Relaxed structures: Fm-3m Al(100) on P4mm PbTiO3(210)

9 cells of Al(100) on 2 of PbTiO3(210), with [01-1] along [001]; the film is strained by +3.2% and −2.0% in the plane and −0.4% along its normal. The learned potential PET-MAD placed the film on the substrate, for up to three pairs of terminations. DFT then relaxed up to 6 Å on each side of the interface, with the rest of the substrate held and the rest of the film rigid, and the same atoms of each slab alone.

The interface (Al54O66Pb22Ti22), relaxed in r2SCAN+rVV10:
164
Lattice="8.2659 0 0 0 8.7102 0 0 0 44.8" pbc="T T F"
O 0.549 2.516 6.862
O 4.681 2.516 6.862
Ti 2.258 2.722 7.319
Ti 6.391 2.722 7.319
O 2.388 7.176 7.254
O 6.521 7.176 7.254
Pb 0.102 8.415 7.906
Pb 4.235 8.415 7.906
O 2.443 4.346 7.993
O 6.576 4.346 7.993
O 2.506 1.66 8.74
O 6.639 1.66 8.74
Ti 2.212 6.16 8.698
Ti 6.345 6.16 8.698
O 0.398 6.185 8.898
O 4.53 6.185 8.898
O 2.563 7.834 9.793
O 6.696 7.834 9.793
Pb 0.036 3.622 9.85
Pb 4.169 3.622 9.85
Ti 2.231 0.823 10.596
Ti 6.364 0.823 10.596
O 0.466 0.871 10.555
O 4.599 0.871 10.555
O 2.557 5.187 10.614
O 6.69 5.187 10.614
O 2.568 2.607 11.431
O 6.701 2.607 11.431
Pb 0.001 6.95 11.423
Pb 4.134 6.95 11.423
O 2.542 0 12.334
O 6.676 0 12.334
O 0.443 4.355 12.334
Ti 2.231 4.355 12.334
O 4.576 4.355 12.334
Ti 6.364 4.355 12.334
Pb 0.016 1.742 13.205
Pb 4.149 1.742 13.205
O 2.542 6.097 13.205
O 6.676 6.097 13.205
O 2.542 3.484 14.076
O 6.676 3.484 14.076
O 0.443 7.839 14.076
Ti 2.231 7.839 14.076
O 4.576 7.839 14.076
Ti 6.364 7.839 14.076
O 2.542 0.871 14.947
O 6.676 0.871 14.947
Pb 0.016 5.226 14.947
Pb 4.149 5.226 14.947
O 0.443 2.613 15.818
Ti 2.231 2.613 15.818
O 4.576 2.613 15.818
Ti 6.364 2.613 15.818
O 2.542 6.968 15.818
O 6.676 6.968 15.818
Pb 0.016 0 16.689
Pb 4.149 0 16.689
O 2.542 4.355 16.689
O 6.676 4.355 16.689
O 2.542 1.742 17.56
O 6.676 1.742 17.56
O 0.443 6.097 17.56
Ti 2.231 6.097 17.56
O 4.576 6.097 17.56
Ti 6.364 6.097 17.56
Pb 0.016 3.484 18.431
Pb 4.149 3.484 18.431
O 2.542 7.839 18.431
O 6.676 7.839 18.431
O 0.443 0.871 19.302
Ti 2.231 0.871 19.302
O 4.576 0.871 19.302
Ti 6.364 0.871 19.302
O 2.542 5.226 19.302
O 6.676 5.226 19.302
O 2.566 2.622 20.214
O 6.669 2.625 20.216
Pb 0.022 6.994 20.17
Pb 4.147 6.982 20.191
O 2.575 0.032 21.009
O 6.672 0.045 21.024
Ti 2.252 4.382 21.032
Ti 6.353 4.375 21.031
O 0.471 4.352 21.11
O 4.584 4.38 21.085
Pb 4.21 1.584 21.788
O 2.562 6.112 21.836
O 6.73 6.094 21.835
Pb 0.042 1.624 21.933
O 4.578 7.747 22.718
O 0.396 7.852 22.682
Ti 6.395 7.788 22.843
O 2.528 3.624 22.914
O 6.614 3.596 22.939
Ti 2.194 7.801 22.873
O 2.51 0.869 23.631
Pb 0.096 5.295 23.567
O 6.595 0.866 23.684
Pb 4.16 5.468 23.685
Ti 2.453 2.52 24.363
Ti 6.242 2.516 24.387
O 2.365 6.812 24.361
O 6.665 6.814 24.363
O 0.541 2.64 24.593
O 4.473 2.619 24.555
Pb 4.404 8.168 25.872
Pb 8.101 7.846 26.007
O 6.793 3.155 26.139
O 2.337 3.197 26.228
Al 0.43 3.035 26.335
Al 3.17 3.742 27.715
Al 6.029 3.717 27.693
Al 0.389 5.466 27.678
Al 3.11 6.535 27.974
Al 5.979 6.516 27.966
Al 3.175 0.707 28.133
Al 5.98 0.672 28.081
Al 0.454 1.005 28.168
Al 4.577 2.329 29.822
Al 7.3 2.341 29.919
Al 1.838 2.368 29.93
Al 1.798 5.119 29.934
Al 4.554 5.15 29.915
Al 7.307 5.109 29.949
Al 1.784 7.99 29.94
Al 7.353 7.989 29.932
Al 4.575 8.008 29.992
Al 3.181 0.812 31.819
Al 5.954 0.819 31.818
Al 0.431 0.814 31.852
Al 0.427 3.711 31.879
Al 3.205 3.702 31.871
Al 5.928 3.696 31.875
Al 0.431 6.579 31.869
Al 3.179 6.577 31.88
Al 5.947 6.574 31.881
Al 1.81 2.24 33.856
Al 4.566 2.24 33.856
Al 7.321 2.24 33.856
Al 1.81 5.144 33.856
Al 4.566 5.144 33.856
Al 7.321 5.144 33.856
Al 1.81 8.047 33.856
Al 4.566 8.047 33.856
Al 7.321 8.047 33.856
Al 0.429 0.788 35.859
Al 3.184 0.788 35.859
Al 5.94 0.788 35.859
Al 0.429 3.692 35.859
Al 3.184 3.692 35.859
Al 5.94 3.692 35.859
Al 0.429 6.595 35.859
Al 3.184 6.595 35.859
Al 5.94 6.595 35.859
Al 1.806 2.237 37.88
Al 4.561 2.237 37.88
Al 7.317 2.237 37.88
Al 1.806 5.14 37.88
Al 4.561 5.14 37.88
Al 7.317 5.14 37.88
Al 1.806 8.044 37.88
Al 4.561 8.044 37.88
Al 7.317 8.044 37.88

The strained slab of Fm-3m Al(100) alone (Al54), relaxed in r2SCAN+rVV10:
54
Lattice="8.2659 0 0 0 8.7102 0 0 0 24" pbc="T T F"
Al 0.435 0.793 7.036
Al 3.19 0.793 7.036
Al 5.945 0.793 7.036
Al 0.435 3.697 7.036
Al 3.19 3.696 7.036
Al 5.945 3.696 7.036
Al 0.435 6.6 7.036
Al 3.19 6.6 7.036
Al 5.945 6.6 7.036
Al 1.813 2.245 9.052
Al 4.568 2.245 9.052
Al 7.323 2.245 9.052
Al 1.813 5.148 9.052
Al 4.568 5.148 9.052
Al 7.323 5.148 9.052
Al 1.813 8.052 9.052
Al 4.568 8.052 9.052
Al 7.323 8.052 9.052
Al 0.435 0.793 10.985
Al 3.19 0.793 10.985
Al 5.946 0.793 10.985
Al 0.435 3.696 10.985
Al 3.19 3.696 10.985
Al 5.946 3.696 10.985
Al 0.435 6.6 10.985
Al 3.19 6.6 10.985
Al 5.946 6.6 10.985
Al 1.813 2.245 13.005
Al 4.568 2.245 13.005
Al 7.324 2.245 13.005
Al 1.813 5.149 13.005
Al 4.568 5.149 13.005
Al 7.324 5.149 13.005
Al 1.813 8.052 13.005
Al 4.568 8.052 13.005
Al 7.324 8.052 13.005
Al 0.432 0.793 15.008
Al 3.187 0.793 15.008
Al 5.942 0.793 15.008
Al 0.432 3.697 15.008
Al 3.187 3.697 15.008
Al 5.942 3.697 15.008
Al 0.432 6.6 15.008
Al 3.187 6.6 15.008
Al 5.942 6.6 15.008
Al 1.809 2.242 17.029
Al 4.564 2.242 17.029
Al 7.32 2.242 17.029
Al 1.809 5.145 17.029
Al 4.564 5.145 17.029
Al 7.32 5.145 17.029
Al 1.809 8.049 17.029
Al 4.564 8.049 17.029
Al 7.32 8.049 17.029

The interface (Al54O66Pb22Ti22), relaxed in r2SCAN+rVV10:
164
Lattice="8.2659 0 0 0 8.7102 0 0 0 44.8" pbc="T T F"
O 2.487 1.316 7.178
O 6.62 1.316 7.178
Pb 0.225 5.2 7.585
Pb 4.358 5.2 7.585
O 0.367 2.899 8.224
O 4.5 2.899 8.224
O 2.536 7.063 8.188
O 6.669 7.063 8.188
Ti 2.187 2.605 8.343
Ti 6.32 2.605 8.343
Pb 3.989 0.124 8.372
Pb 8.121 0.124 8.372
O 2.481 4.507 8.691
O 6.614 4.507 8.691
O 0.429 6.029 9.762
O 4.562 6.029 9.762
Ti 2.269 6.264 9.799
Ti 6.402 6.264 9.799
O 2.516 1.748 9.928
O 6.649 1.748 9.928
O 2.512 7.815 10.832
O 6.644 7.815 10.832
Pb 0.052 3.524 10.912
Pb 4.185 3.524 10.912
Ti 2.203 0.833 11.635
Ti 6.336 0.833 11.635
O 2.556 5.167 11.6
O 6.689 5.167 11.6
O 0.447 0.874 11.679
O 4.58 0.874 11.679
O 2.542 2.613 12.501
O 6.676 2.613 12.501
Pb 0.016 6.968 12.501
Pb 4.149 6.968 12.501
O 2.542 0 13.372
O 6.676 0 13.372
O 0.443 4.355 13.372
Ti 2.231 4.355 13.372
O 4.576 4.355 13.372
Ti 6.364 4.355 13.372
Pb 0.016 1.742 14.243
Pb 4.149 1.742 14.243
O 2.542 6.097 14.243
O 6.676 6.097 14.243
O 2.542 3.484 15.114
O 6.676 3.484 15.114
O 0.443 7.839 15.114
Ti 2.231 7.839 15.114
O 4.576 7.839 15.114
Ti 6.364 7.839 15.114
O 2.542 0.871 15.985
O 6.676 0.871 15.985
Pb 0.016 5.226 15.985
Pb 4.149 5.226 15.985
O 0.443 2.613 16.856
Ti 2.231 2.613 16.856
O 4.576 2.613 16.856
Ti 6.364 2.613 16.856
O 2.542 6.968 16.856
O 6.676 6.968 16.856
Pb 0.016 0 17.727
Pb 4.149 0 17.727
O 2.542 4.355 17.727
O 6.676 4.355 17.727
O 2.542 1.742 18.598
O 6.676 1.742 18.598
O 0.443 6.097 18.598
Ti 2.231 6.097 18.598
O 4.576 6.097 18.598
Ti 6.364 6.097 18.598
Pb 0.016 3.484 19.469
Pb 4.149 3.484 19.469
O 2.542 7.839 19.469
O 6.676 7.839 19.469
O 0.443 0.871 20.34
Ti 2.231 0.871 20.34
O 4.576 0.871 20.34
Ti 6.364 0.871 20.34
O 2.542 5.226 20.34
O 6.676 5.226 20.34
Pb 4.144 6.937 21.221
Pb 0.025 6.974 21.233
O 2.526 2.622 21.261
O 6.685 2.606 21.261
O 6.717 0.019 22.049
O 0.438 4.403 22.032
O 2.517 8.708 22.039
Ti 2.198 4.388 22.099
Ti 6.396 4.394 22.097
O 4.621 4.316 22.151
Pb 4.228 1.615 22.768
Pb 0.077 1.649 22.865
O 2.579 6.119 22.925
O 6.651 6.135 22.926
O 4.557 7.926 23.673
O 0.462 7.743 23.827
Ti 6.314 7.849 23.846
O 6.821 3.611 23.946
Ti 2.251 7.819 23.857
O 2.306 3.683 23.974
O 2.373 0.928 24.538
O 6.698 0.884 24.58
Pb 4.224 5.32 24.774
Pb 0.014 5.47 24.836
O 4.453 2.601 25.224
Ti 6.229 2.483 25.306
Ti 2.469 2.496 25.368
O 6.398 6.928 25.538
O 2.711 7.043 25.546
O 0.686 2.573 26.293
Al 6.066 7.109 27.291
Al 3.187 7.232 27.264
Al 0.592 1.174 27.523
Al 0.602 4.004 27.542
Al 3.33 4.148 27.704
Al 6.132 4.101 27.708
Al 6.127 1.232 27.839
Al 3.369 1.269 27.805
Al 0.516 7.051 27.793
Al 4.702 5.657 29.52
Al 1.968 5.594 29.573
Al 7.441 5.582 29.601
Al 4.702 8.431 29.601
Al 1.962 8.503 29.625
Al 1.937 2.679 29.66
Al 4.717 2.719 29.69
Al 7.503 2.686 29.665
Al 7.454 8.488 29.662
Al 3.328 7.029 31.535
Al 6.086 7.027 31.542
Al 0.58 1.218 31.582
Al 3.336 1.208 31.568
Al 6.083 1.213 31.57
Al 0.583 4.154 31.569
Al 3.333 4.168 31.561
Al 6.085 4.165 31.568
Al 0.582 7.029 31.573
Al 1.955 2.682 33.577
Al 4.71 2.682 33.577
Al 7.466 2.682 33.577
Al 1.955 5.585 33.577
Al 4.71 5.585 33.577
Al 7.466 5.585 33.577
Al 1.955 8.488 33.577
Al 4.71 8.488 33.577
Al 7.466 8.488 33.577
Al 0.574 1.23 35.58
Al 3.329 1.23 35.58
Al 6.085 1.23 35.58
Al 0.574 4.133 35.58
Al 3.329 4.133 35.58
Al 6.085 4.133 35.58
Al 0.574 7.037 35.58
Al 3.329 7.037 35.58
Al 6.085 7.037 35.58
Al 1.951 2.678 37.601
Al 4.707 2.678 37.601
Al 7.462 2.678 37.601
Al 1.951 5.582 37.601
Al 4.707 5.582 37.601
Al 7.462 5.582 37.601
Al 1.951 8.485 37.601
Al 4.707 8.485 37.601
Al 7.462 8.485 37.601
